Relaxed structures from a DFT study of a free-standing (100) film of 8 cation layers cut from anatase (I41/amd) TiO2; 2×1 cell, with 4 × (O replaced by 2 F) on each face per 72 Å² cell

They can include metastable forms, forms that only their symmetry keeps from distorting, and reference structures, such as a clean host or a free molecule. Many lattices were held, and may come from another functional. Learned potentials proposed many of the starting structures, and made any amorphous part.

A film (16 F, 56 O and 32 Ti atoms), relaxed in r2SCAN+rVV10:
104
Lattice="7.5494 0 0 0 9.5298 0 0 0 30.9" pbc="T T F"
F 1.878 2.583 7.009
F 5.653 2.583 7.009
F 3.765 9.324 7.009
F 7.54 9.324 7.009
Ti 3.767 0.024 8.738
Ti 7.542 0.024 8.738
Ti 1.88 2.352 8.738
Ti 5.655 2.352 8.738
O 1.88 0.4 8.88
O 5.654 0.4 8.88
O 3.767 1.976 8.88
O 7.542 1.976 8.88
F 1.88 4.346 8.867
F 5.655 4.346 8.867
F 3.768 7.559 8.867
F 7.543 7.559 8.867
O 1.881 2.811 10.734
O 5.656 2.811 10.734
O 3.769 5.154 10.712
O 7.544 5.154 10.712
O 1.882 6.751 10.712
O 5.656 6.751 10.712
O 3.768 9.094 10.734
O 7.543 9.094 10.734
Ti 1.882 4.756 10.792
Ti 5.656 4.756 10.792
Ti 3.77 7.148 10.791
Ti 7.544 7.148 10.791
Ti 3.769 0 12.568
Ti 7.544 0 12.568
O 1.882 0.4 12.606
O 5.657 0.4 12.606
O 3.769 1.975 12.606
O 7.544 1.975 12.606
Ti 1.882 2.376 12.569
Ti 5.657 2.376 12.569
O 1.882 4.386 12.623
O 5.657 4.386 12.623
O 3.77 7.519 12.622
O 7.545 7.519 12.622
O 1.883 2.787 14.495
O 5.658 2.787 14.495
Ti 1.883 4.761 14.547
Ti 5.658 4.761 14.547
O 3.771 5.16 14.522
O 7.545 5.16 14.522
O 1.883 6.745 14.522
O 5.658 6.745 14.522
Ti 3.771 7.144 14.546
Ti 7.546 7.144 14.546
O 3.77 9.118 14.495
O 7.545 9.118 14.495
O 1.884 0.395 16.378
O 5.659 0.395 16.378
O 3.771 1.98 16.377
O 7.546 1.98 16.377
Ti 1.884 2.378 16.353
Ti 5.659 2.378 16.353
O 1.884 4.353 16.405
O 5.659 4.353 16.405
O 3.771 7.552 16.404
O 7.546 7.552 16.404
Ti 3.771 9.526 16.353
Ti 7.546 9.526 16.353
O 1.885 2.754 18.277
O 5.66 2.754 18.277
Ti 1.884 4.764 18.331
Ti 5.659 4.764 18.331
O 3.772 5.165 18.294
O 7.546 5.165 18.294
O 1.884 6.74 18.293
O 5.659 6.74 18.293
Ti 3.772 7.14 18.33
Ti 7.547 7.14 18.33
O 3.772 9.151 18.277
O 7.546 9.151 18.277
Ti 1.885 2.383 20.108
Ti 5.66 2.383 20.108
Ti 3.772 9.52 20.108
Ti 7.547 9.52 20.108
O 1.885 0.388 20.188
O 5.66 0.388 20.188
O 3.773 1.985 20.187
O 7.547 1.985 20.187
O 1.885 4.328 20.166
O 5.659 4.328 20.166
O 3.773 7.575 20.166
O 7.547 7.575 20.166
F 1.886 2.793 22.032
F 5.661 2.793 22.032
O 3.773 5.163 22.019
O 7.548 5.163 22.019
O 1.886 6.74 22.02
O 5.66 6.74 22.02
F 3.773 9.11 22.033
F 7.548 9.11 22.033
Ti 1.886 4.787 22.161
Ti 5.661 4.787 22.161
Ti 3.773 7.116 22.162
Ti 7.548 7.116 22.162
F 1.886 4.557 23.89
F 5.661 4.557 23.89
F 3.773 7.345 23.891
F 7.548 7.345 23.891

A film (16 F, 56 O and 32 Ti atoms), relaxed in r2SCAN+rVV10:
104
Lattice="7.5494 0 0 0 9.5298 0 0 0 30.9" pbc="T T F"
F 1.896 2.582 6.999
F 5.67 2.583 6.992
F 0.011 9.327 6.991
F 3.779 9.327 6.991
Ti 0.007 0.025 8.72
Ti 3.781 0.025 8.72
Ti 1.894 2.354 8.729
Ti 5.669 2.353 8.721
F 1.895 4.347 8.849
F 5.669 4.348 8.848
O 1.895 0.4 8.866
O 5.669 0.4 8.862
O 0.006 1.977 8.866
O 3.783 1.977 8.866
F 0.006 7.561 8.85
F 3.784 7.561 8.85
O 1.895 2.815 10.721
O 5.67 2.815 10.716
O 0.008 5.158 10.693
O 3.782 5.158 10.693
O 1.895 6.755 10.695
O 5.67 6.754 10.695
O 0.009 9.097 10.717
O 3.782 9.097 10.717
Ti 1.895 4.751 10.775
Ti 5.67 4.762 10.77
Ti 0.011 7.15 10.774
Ti 3.78 7.15 10.774
Ti 0.009 0.006 12.549
Ti 3.782 0.006 12.549
Ti 5.67 2.379 12.547
O 1.896 0.405 12.593
O 5.67 0.405 12.588
O 0.008 1.98 12.591
O 3.783 1.98 12.591
Ti 1.896 2.384 12.574
O 1.896 4.393 12.605
O 5.67 4.391 12.603
O 0.008 7.524 12.606
O 3.784 7.524 12.606
O 1.896 2.798 14.485
O 5.671 2.796 14.476
Ti 1.896 4.753 14.533
Ti 5.67 4.775 14.521
O 0.009 5.167 14.501
O 3.783 5.167 14.501
O 1.896 6.756 14.507
O 5.671 6.752 14.507
Ti 0.014 7.146 14.525
Ti 3.778 7.146 14.525
O 0.009 9.124 14.479
O 3.783 9.124 14.479
Ti 0.013 0.011 16.328
Ti 3.779 0.011 16.328
Ti 5.671 2.385 16.323
O 1.896 0.408 16.365
O 5.671 0.405 16.363
O 0.008 1.99 16.363
O 3.784 1.99 16.364
Ti 1.896 2.401 16.395
O 1.897 4.374 16.385
O 5.671 4.365 16.385
O 0.009 7.559 16.389
O 3.784 7.559 16.389
O 1.897 2.789 18.271
O 5.672 2.771 18.253
Ti 1.897 4.742 18.328
Ti 5.671 4.786 18.295
O 0.01 5.177 18.273
O 3.784 5.177 18.273
O 5.672 6.749 18.272
O 1.897 6.763 18.293
Ti 0.02 7.145 18.298
Ti 3.774 7.145 18.298
O 0.021 9.157 18.258
O 3.772 9.158 18.258
Ti 0.015 0.019 20.075
Ti 3.779 0.019 20.075
O 5.672 0.408 20.143
Ti 5.672 2.389 20.061
O 1.897 0.396 20.198
O 0.005 2 20.161
O 3.79 2 20.16
Ti 1.897 2.412 20.235
O 5.672 4.345 20.156
O 1.898 4.386 20.158
O 3.809 7.586 20.158
O 7.535 7.586 20.158
F 1.899 6.87 21.828
F 5.673 2.805 22.02
O 0.014 5.225 21.997
O 3.783 5.225 21.998
F 3.828 9.137 22.006
F 7.516 9.137 22.006
O 1.898 2.816 22.06
Ti 5.673 4.755 22.125
O 5.673 6.801 22.105
Ti 3.854 7.141 22.107
Ti 7.493 7.141 22.106
Ti 1.899 4.57 22.18
F 0.234 7.376 23.81
F 3.565 7.377 23.811
F 5.675 4.53 23.856
F 1.898 4.881 23.909

A film (16 F, 56 O and 32 Ti atoms), relaxed in r2SCAN+rVV10:
104
Lattice="7.5494 0 0 0 9.5298 0 0 0 31" pbc="T T F"
F 3.77 0.093 7.022
F 2.11 2.59 7.131
F 5.44 2.589 7.12
F 0 9.274 7.077
O 7.547 2.014 8.831
Ti 1.818 2.355 8.835
Ti 5.728 2.353 8.824
Ti 3.772 9.315 8.751
Ti -0.001 9.5 8.807
O 1.889 0.437 8.937
O 5.657 0.438 8.933
F 1.838 4.351 8.926
F 5.703 4.351 8.924
F 7.547 7.549 8.913
O 3.773 7.56 8.872
F 3.775 2.08 9.106
O 3.773 5.14 10.732
Ti 3.771 7.156 10.695
O 1.864 2.801 10.778
O 5.685 2.8 10.773
O 7.548 5.152 10.789
O 1.881 6.745 10.773
O 5.665 6.744 10.772
O 3.773 9.131 10.774
O 7.548 9.089 10.777
Ti 1.891 4.756 10.858
Ti 5.654 4.765 10.853
Ti 0.001 7.131 10.87
Ti 0.001 0.003 12.634
O 3.775 1.978 12.642
Ti 5.651 2.36 12.629
Ti 3.773 9.491 12.602
O 1.886 0.393 12.664
O 5.662 0.393 12.66
O 7.548 1.965 12.661
Ti 1.897 2.365 12.658
O 1.898 4.374 12.674
O 5.648 4.373 12.672
O 3.774 7.535 12.661
O 7.547 7.517 12.68
O 5.662 2.777 14.542
Ti 3.769 7.144 14.531
O 0 9.111 14.548
O 3.773 9.12 14.549
O 1.887 2.779 14.55
Ti 1.89 4.742 14.609
Ti 5.656 4.763 14.597
O 3.774 5.154 14.563
O 7.548 5.152 14.565
O 1.886 6.739 14.569
O 5.662 6.736 14.569
Ti 0.005 7.127 14.604
O 1.887 0.389 16.438
O 5.662 0.386 16.435
O 3.775 1.973 16.43
O 7.548 1.97 16.429
Ti 5.657 2.361 16.394
O 3.774 7.543 16.448
Ti 0.004 9.527 16.404
Ti 3.77 9.506 16.392
Ti 1.892 2.378 16.468
O 5.661 4.345 16.452
O 1.887 4.354 16.451
O 7.548 7.541 16.457
O 5.663 2.749 18.318
O 1.886 2.768 18.337
O -0.001 5.155 18.341
O 3.774 5.155 18.337
O 5.662 6.727 18.337
Ti 3.764 7.127 18.341
O 0.012 9.135 18.328
O 3.763 9.137 18.326
Ti 1.888 4.724 18.399
Ti 5.66 4.765 18.367
O 1.886 6.741 18.356
Ti 0.01 7.122 18.369
Ti 5.66 2.362 20.127
Ti 0.006 9.526 20.147
Ti 3.769 9.516 20.143
O 5.662 0.383 20.212
O 3.78 1.976 20.225
O 7.545 1.974 20.226
O 5.661 4.32 20.222
O 1.888 4.362 20.226
O 3.797 7.562 20.221
O 7.525 7.56 20.226
O 1.887 0.371 20.268
Ti 1.89 2.386 20.303
F 1.886 6.838 21.891
O 1.888 2.789 22.126
F 5.663 2.778 22.085
O 0.003 5.196 22.066
O 3.772 5.196 22.063
F 3.821 9.11 22.074
F 7.507 9.109 22.075
Ti 1.888 4.544 22.249
Ti 5.661 4.728 22.193
O 5.662 6.772 22.168
Ti 3.842 7.114 22.163
Ti 7.482 7.111 22.174
F 5.66 4.503 23.923
F 0.221 7.346 23.878
F 3.549 7.348 23.867
F 1.889 4.851 23.978

A film (16 F, 56 O and 32 Ti atoms), relaxed in r2SCAN+rVV10:
104
Lattice="7.5494 0 0 0 9.5298 0 0 0 31" pbc="T T F"
F 3.77 9.529 6.998
F 7.548 9.364 7.087
F 1.59 2.566 7.166
F 5.951 2.566 7.157
Ti 3.772 9.355 8.745
O 3.773 2.093 8.839
Ti 5.563 2.355 8.847
Ti 7.548 9.415 8.83
O 1.854 0.425 8.944
O 5.691 0.425 8.94
Ti 1.981 2.357 8.857
F 1.868 4.349 8.947
F 5.68 4.349 8.947
F 7.548 7.529 8.903
O 3.773 7.584 8.897
F 7.546 1.982 9.161
Ti 3.771 7.172 10.699
O 1.901 2.801 10.802
O 5.644 2.8 10.798
O 7.548 5.142 10.804
O 3.773 5.154 10.762
O 1.879 6.748 10.785
O 5.668 6.746 10.785
O 7.548 9.059 10.806
O 3.772 9.154 10.791
Ti 1.896 4.756 10.877
Ti 5.65 4.766 10.873
Ti 0.001 7.119 10.927
Ti 3.772 9.493 12.615
Ti 0 0.005 12.664
O 1.883 0.394 12.684
O 5.663 0.394 12.679
O 3.774 1.978 12.691
O 7.547 1.965 12.666
Ti 1.898 2.367 12.68
Ti 5.648 2.363 12.652
O 1.891 4.377 12.695
O 5.656 4.376 12.694
O 3.774 7.543 12.68
O 7.547 7.503 12.717
Ti 3.769 7.152 14.548
O 1.877 2.784 14.574
O 5.67 2.781 14.566
Ti 1.892 4.746 14.629
Ti 5.654 4.767 14.618
O 3.774 5.157 14.577
O 7.548 5.157 14.596
O 1.887 6.743 14.597
O 5.66 6.74 14.597
Ti 0.005 7.125 14.645
O -0.001 9.114 14.571
O 3.773 9.123 14.572
Ti 0.004 0.008 16.43
Ti 5.655 2.369 16.419
Ti 3.77 9.511 16.412
O 1.887 0.396 16.46
O 5.662 0.393 16.457
O 3.775 1.981 16.45
O 7.548 1.977 16.458
Ti 1.893 2.386 16.492
O 1.893 4.361 16.474
O 5.656 4.352 16.475
O 3.774 7.55 16.473
O 7.548 7.549 16.487
O 5.662 2.758 18.343
O 3.762 9.146 18.35
O 1.887 2.776 18.362
Ti 1.888 4.732 18.421
Ti 5.659 4.774 18.39
O 0 5.164 18.363
O 3.774 5.164 18.361
O 1.886 6.75 18.382
O 5.662 6.736 18.364
Ti 0.01 7.13 18.4
Ti 3.764 7.137 18.363
O 0.013 9.146 18.353
Ti 0.007 0.01 20.172
O 5.663 0.395 20.235
Ti 5.659 2.374 20.153
O 5.662 4.332 20.246
O 1.888 4.373 20.249
O 3.798 7.573 20.245
Ti 3.77 9.526 20.165
O 1.888 0.382 20.292
O 3.78 1.987 20.251
O 7.545 1.986 20.251
Ti 1.891 2.397 20.328
O 7.525 7.572 20.251
F 1.886 6.849 21.913
F 5.664 2.791 22.11
O 0.003 5.209 22.091
O 3.772 5.208 22.088
F 3.823 9.123 22.098
F 7.507 9.122 22.099
O 1.889 2.802 22.15
Ti 5.661 4.741 22.219
O 5.663 6.786 22.196
Ti 3.842 7.127 22.187
Ti 7.482 7.124 22.199
Ti 1.889 4.556 22.273
F 5.661 4.514 23.949
F 0.225 7.36 23.902
F 3.546 7.361 23.891
F 1.889 4.863 24.002

A film (16 F, 56 O and 32 Ti atoms), relaxed in r2SCAN+rVV10:
104
Lattice="7.5494 0 0 0 9.5298 0 0 0 31" pbc="T T F"
F 3.52 9.495 7.01
F 1.811 2.485 7.092
F 5.701 2.582 7.097
F 0.229 9.297 7.126
Ti 3.826 9.299 8.725
O 5.631 0.333 8.807
Ti 1.924 2.442 8.832
Ti 5.592 2.351 8.823
Ti 7.437 9.527 8.826
O 3.738 1.995 8.944
F 1.89 4.332 8.892
F 5.671 4.316 8.925
O 3.827 7.531 8.883
F 7.517 7.52 8.929
O 0.018 1.876 8.985
F 1.91 0.315 9.054
O 3.777 5.125 10.747
Ti 3.781 7.138 10.691
O 1.867 2.816 10.807
O 5.665 2.783 10.791
O 0.006 5.13 10.768
O 1.886 6.734 10.767
O 5.672 6.72 10.801
Ti 0.007 7.113 10.85
O 3.77 9.122 10.761
O 7.541 9.078 10.77
Ti 1.899 4.745 10.911
Ti 5.661 4.742 10.871
O 5.659 0.384 12.649
Ti 5.648 2.351 12.642
Ti 3.77 9.483 12.588
Ti 7.547 9.522 12.628
O 1.883 0.391 12.651
O 3.771 1.971 12.67
O 7.546 1.959 12.679
Ti 1.893 2.357 12.682
O 1.896 4.391 12.702
O 5.663 4.367 12.684
O 0.013 7.515 12.676
O 3.772 7.534 12.664
Ti 3.774 7.148 14.531
O 3.77 9.123 14.547
O 7.548 9.114 14.546
O 1.884 2.785 14.567
O 5.66 2.778 14.557
Ti 1.894 4.751 14.643
Ti 5.659 4.763 14.612
O 0.001 5.155 14.583
O 3.778 5.156 14.575
O 1.889 6.742 14.581
O 5.665 6.739 14.566
Ti 0.006 7.13 14.595
O 1.886 0.391 16.438
O 5.662 0.388 16.435
O 3.775 1.974 16.444
O 7.548 1.972 16.444
Ti 5.657 2.362 16.408
Ti 0.003 9.525 16.403
Ti 3.771 9.507 16.389
Ti 1.891 2.374 16.487
O 5.662 4.349 16.464
O 1.891 4.357 16.471
O 3.781 7.548 16.452
O 7.547 7.545 16.458
O 5.663 2.755 18.331
O 5.664 6.733 18.343
Ti 3.766 7.134 18.345
O 0.013 9.141 18.33
O 3.761 9.142 18.329
O 1.886 2.772 18.353
Ti 1.889 4.731 18.417
Ti 5.661 4.771 18.379
O 0.001 5.161 18.353
O 3.776 5.161 18.351
O 1.888 6.746 18.359
Ti 0.011 7.129 18.369
Ti 0.006 0 20.149
Ti 5.66 2.367 20.141
Ti 3.77 9.522 20.144
O 5.663 0.389 20.212
O 3.78 1.982 20.24
O 7.545 1.98 20.241
O 5.664 4.327 20.234
O 1.889 4.369 20.24
O 3.798 7.569 20.226
O 7.527 7.568 20.229
O 1.888 0.377 20.273
Ti 1.89 2.39 20.319
F 1.887 6.848 21.898
O 1.888 2.798 22.141
F 5.663 2.787 22.097
O 0.005 5.206 22.077
O 3.773 5.205 22.072
F 3.823 9.119 22.078
F 7.504 9.118 22.079
Ti 5.662 4.738 22.203
O 5.664 6.782 22.175
Ti 3.843 7.124 22.17
Ti 7.483 7.122 22.179
Ti 1.889 4.553 22.262
F 5.661 4.513 23.933
F 0.223 7.359 23.883
F 3.55 7.359 23.874
F 1.892 4.864 23.99
